Relaxed structures: P212121 GeF2(100) on R3m KBrO3(11-20)

2 cells of GeF2(100) on 3 of KBrO3(11-20), with [001] along [0001]; the film is strained by +0.4% and +0.4% in the plane and −1.3% along its normal. The learned potential PET-MAD placed the film on the substrate, for up to three pairs of terminations. DFT then relaxed up to 6 Å on each side of the interface, with the rest of the substrate held and the rest of the film rigid, and the same atoms of each slab alone.

The interface (21 Br, 72 F, 36 Ge, 21 K and 63 O atoms), relaxed in r2SCAN+rVV10:
213
Lattice="4.9107 6.2914 0 -8.0603 6.2914 0 0 0 56" pbc="T T F"
O -5.917 4.865 7.123
O -1.593 4.865 7.123
O 2.73 4.865 7.123
Br -1.778 3.468 8.002
Br 2.545 3.468 8.002
Br -1.191 9.759 8.002
O -0.262 2.798 8.123
O -3.998 9.089 8.123
O 0.325 9.089 8.123
K -3.81 6.282 8.303
K 0.513 6.282 8.303
K 4.837 6.282 8.303
O -2.094 4.045 9.533
O 2.23 4.045 9.533
O -1.507 10.336 9.533
O -6.067 7.302 9.838
O -1.743 7.302 9.838
O 2.58 7.302 9.838
K 0.179 3.009 11.105
O -4.306 5.88 11.148
O 0.017 5.88 11.148
O 4.341 5.88 11.148
Br -5.928 6.272 11.143
Br -1.604 6.272 11.143
Br 2.72 6.272 11.143
K -3.557 9.3 11.105
K 0.766 9.3 11.105
O -6.097 7.272 12.466
O -1.773 7.272 12.466
O 2.55 7.272 12.466
O -2.067 4.126 12.787
O 2.257 4.126 12.787
O -1.48 10.417 12.787
O -0.27 2.724 14.102
Br -1.901 3.104 14.102
Br 2.423 3.104 14.102
K -3.849 6.147 14.102
K 0.475 6.147 14.102
K 4.798 6.147 14.102
O -4.007 9.015 14.102
O 0.317 9.015 14.102
Br -1.313 9.396 14.102
O -2.067 4.126 15.418
O 2.257 4.126 15.418
O -1.48 10.417 15.418
O -6.097 7.272 15.738
O -1.773 7.272 15.738
O 2.55 7.272 15.738
K 0.181 3.002 17.054
O -4.301 5.87 17.054
O 0.023 5.87 17.054
O 4.347 5.87 17.054
Br -5.931 6.25 17.054
Br -1.607 6.25 17.054
Br 2.717 6.25 17.054
K -3.556 9.293 17.054
K 0.768 9.293 17.054
O -6.097 7.272 18.37
O -1.773 7.272 18.37
O 2.55 7.272 18.37
O -2.067 4.126 18.69
O 2.257 4.126 18.69
O -1.48 10.417 18.69
O -0.27 2.724 20.006
Br -1.901 3.104 20.006
Br 2.423 3.104 20.006
K -3.849 6.147 20.006
K 0.475 6.147 20.006
K 4.798 6.147 20.006
O -4.007 9.015 20.006
O 0.317 9.015 20.006
Br -1.313 9.396 20.006
O -2.067 4.126 21.321
O 2.257 4.126 21.321
O -1.48 10.417 21.321
O -6.097 7.272 21.642
O -1.773 7.272 21.642
O 2.55 7.272 21.642
O 0.004 5.854 22.938
O 4.347 5.864 22.94
Br -1.619 6.25 22.95
K -3.568 9.259 22.917
K 0.138 2.974 22.968
O -4.319 5.915 23.002
Br -5.949 6.265 22.963
Br 2.733 6.262 22.955
K 0.793 9.287 22.958
O -1.752 7.248 24.278
O -6.156 7.271 24.282
O 2.609 7.288 24.27
O -1.448 10.259 24.41
O 2.224 4.055 24.532
O -2.136 4.065 24.601
K 0.514 6.136 25.661
O -3.982 8.956 25.762
O -0.208 2.912 25.933
K -3.879 6.167 25.864
O 0.341 9.079 25.932
Br -1.23 9.616 25.922
K -0.142 0.111 25.97
Br 2.554 3.289 25.967
Br -1.753 3.499 26.121
O -1.235 10.975 26.892
O 2.764 4.568 27.02
O -1.608 4.896 26.995
Ge -3.179 10.272 28.708
Ge 0.919 7.445 28.783
F -3.392 12.066 28.787
F -0.599 2.312 29.304
F 0.692 9.168 29.316
F -4.542 5.652 29.618
F -0.321 6.842 29.976
F 2.271 7.116 30.12
F -1.756 10.387 30.113
F -4.447 10.035 30.156
Ge -0.798 1.278 30.718
Ge 1.723 4.221 30.814
Ge -2.439 7.345 30.843
Ge -4.912 4.437 30.851
F -2.298 5.606 31.544
F 1.719 2.482 31.596
F -1.798 2.852 31.653
F -6.085 6.1 31.86
F 2.627 4.927 32.246
F -1.394 8.013 32.199
F -3.991 7.614 32.276
F 0.024 4.553 32.408
Ge -1.64 4.171 33.022
Ge -5.673 7.416 33.083
Ge 0.721 7.399 33.1
Ge -3.277 10.585 33.114
F 0.624 9.095 33.962
F -3.357 12.288 33.952
F -0.502 2.356 34.083
F -4.528 5.506 34.094
F -0.324 6.664 34.422
F 2.324 7.064 34.428
F -4.332 9.863 34.439
F -1.706 10.209 34.428
Ge -0.955 1.095 35.349
Ge -4.986 4.241 35.349
Ge 1.539 4.191 35.296
Ge -2.491 7.337 35.296
F 1.612 2.494 36.178
F -2.196 2.992 36.226
F -2.419 5.64 36.178
F -6.226 6.137 36.226
F -0.064 4.511 36.599
F 2.538 4.975 36.628
F -4.094 7.657 36.599
F -1.493 8.121 36.628
Ge -1.701 4.215 37.525
Ge -5.731 7.361 37.525
Ge 0.737 7.418 37.475
Ge -3.293 10.564 37.475
F -0.445 2.325 38.414
F -4.475 5.471 38.414
F 0.647 9.111 38.355
F -3.383 12.257 38.355
F -0.261 6.63 38.815
F 2.324 7.064 38.781
F -4.291 9.776 38.815
F -1.706 10.209 38.781
Ge 1.539 4.191 39.649
Ge -2.491 7.337 39.649
Ge -0.955 1.095 39.702
Ge -4.986 4.241 39.702
F 1.612 2.494 40.531
F -2.419 5.64 40.531
F -2.196 2.992 40.579
F -6.226 6.137 40.579
F -0.064 4.511 40.952
F 2.538 4.975 40.981
F -4.094 7.657 40.952
F -1.493 8.121 40.981
Ge 0.737 7.418 41.828
Ge -3.293 10.564 41.828
Ge -1.701 4.215 41.878
Ge -5.731 7.361 41.878
F 0.647 9.111 42.708
F -3.383 12.257 42.708
F -0.445 2.325 42.767
F -4.475 5.471 42.767
F -0.328 6.679 43.114
F -4.358 9.824 43.114
F 2.325 7.127 43.217
F -1.705 10.273 43.217
Ge -0.907 1.09 44.054
Ge -4.937 4.236 44.054
Ge 1.528 4.244 44.185
Ge -2.502 7.39 44.185
F 1.824 2.555 45.019
F -2.206 5.701 45.019
F -2.022 3.08 45.139
F -6.052 6.226 45.139
F 2.714 5.025 45.327
F -1.316 8.17 45.327
F 0.121 4.519 45.708
F -3.91 7.665 45.708
Ge -1.639 4.316 46.43
Ge 0.727 7.33 46.414
Ge -5.67 7.462 46.43
Ge -3.303 10.476 46.414
F 4.606 6.01 47.208
F 0.576 9.156 47.208
F -0.581 2.3 47.586
F -4.611 5.445 47.586
F -0.435 6.727 47.599
F -4.465 9.873 47.599
F 2.2 7.075 47.923
F -1.83 10.221 47.923
Ge -0.974 0.869 48.616
Ge -5.004 4.015 48.616

The strained slab of P212121 GeF2(100) alone (72 F and 36 Ge atoms), relaxed in r2SCAN+rVV10:
108
Lattice="4.9107 6.2914 0 -8.0603 6.2914 0 0 0 33.6" pbc="T T F"
Ge 0.931 7.537 6.907
Ge -3.101 10.687 6.907
F 4.684 6.101 7.592
F 0.667 9.245 7.59
F -0.527 2.464 7.915
F -4.55 5.603 7.905
F -0.33 6.847 8.004
F -4.353 9.986 8.012
F 2.252 7.158 8.259
F -1.769 10.314 8.255
Ge 1.5 4.197 9.043
Ge -2.531 7.349 9.039
Ge -0.878 1.197 9.094
Ge -4.897 4.342 9.093
F 1.718 2.451 9.765
F -2.316 5.601 9.771
F -2.172 2.954 10.107
F -6.202 6.095 10.109
F 2.586 4.882 10.35
F -1.44 8.032 10.345
F 0.008 4.402 10.468
F -4.026 7.557 10.453
Ge -1.7 4.268 11.281
Ge -5.728 7.414 11.276
Ge 0.726 7.432 11.334
Ge -3.311 10.574 11.333
F 4.648 5.971 12.181
F 0.618 9.121 12.182
F -0.556 2.35 12.319
F -4.578 5.494 12.319
F -0.356 6.706 12.639
F -4.388 9.845 12.64
F 2.282 7.065 12.66
F -1.749 10.21 12.66
Ge 1.497 4.192 13.528
Ge -2.534 7.338 13.528
Ge -0.998 1.096 13.581
Ge -5.028 4.242 13.581
F 1.569 2.495 14.41
F -2.461 5.641 14.41
F -2.238 2.993 14.458
F -6.269 6.138 14.458
F -0.106 4.513 14.831
F -4.136 7.658 14.831
F 2.495 4.976 14.86
F -1.535 8.122 14.86
Ge 0.695 7.419 15.707
Ge -3.335 10.565 15.707
Ge -1.744 4.216 15.757
Ge -5.774 7.362 15.757
F -0.487 2.326 16.646
F -4.517 5.472 16.646
F 4.635 5.966 16.587
F 0.605 9.112 16.587
F -0.303 6.631 17.047
F 2.282 7.065 17.012
F -4.333 9.777 17.047
F -1.749 10.21 17.012
Ge -0.998 1.096 17.934
Ge -5.028 4.242 17.934
Ge 1.497 4.192 17.881
Ge -2.534 7.338 17.881
F 1.569 2.495 18.763
F -2.238 2.993 18.811
F -2.461 5.641 18.763
F -6.269 6.138 18.811
F -0.106 4.513 19.184
F 2.495 4.976 19.213
F -4.136 7.658 19.184
F -1.535 8.122 19.213
Ge -1.744 4.216 20.11
Ge -5.774 7.362 20.11
Ge 0.695 7.419 20.06
Ge -3.335 10.565 20.06
F 4.635 5.966 20.94
F 0.605 9.112 20.94
F -0.487 2.326 20.999
F -4.517 5.472 20.999
F -0.37 6.68 21.346
F -4.4 9.825 21.346
F 2.283 7.128 21.449
F -1.747 10.274 21.449
Ge -0.949 1.091 22.286
Ge -4.979 4.237 22.286
Ge 1.486 4.245 22.418
Ge -2.544 7.391 22.418
F 1.782 2.556 23.251
F -2.248 5.702 23.251
F -2.064 3.082 23.371
F -6.095 6.227 23.371
F 2.672 5.026 23.559
F -1.359 8.171 23.559
F 0.078 4.52 23.94
F -3.952 7.666 23.94
Ge 0.684 7.331 24.646
Ge -3.346 10.477 24.646
Ge -1.682 4.317 24.662
Ge -5.712 7.463 24.662
F 4.564 6.011 25.44
F 0.534 9.157 25.44
F -0.623 2.301 25.817
F -4.654 5.446 25.817
F -0.477 6.728 25.831
F -4.507 9.874 25.831
F 2.158 7.076 26.155
F -1.872 10.222 26.155
Ge -1.016 0.87 26.848
Ge -5.046 4.016 26.848
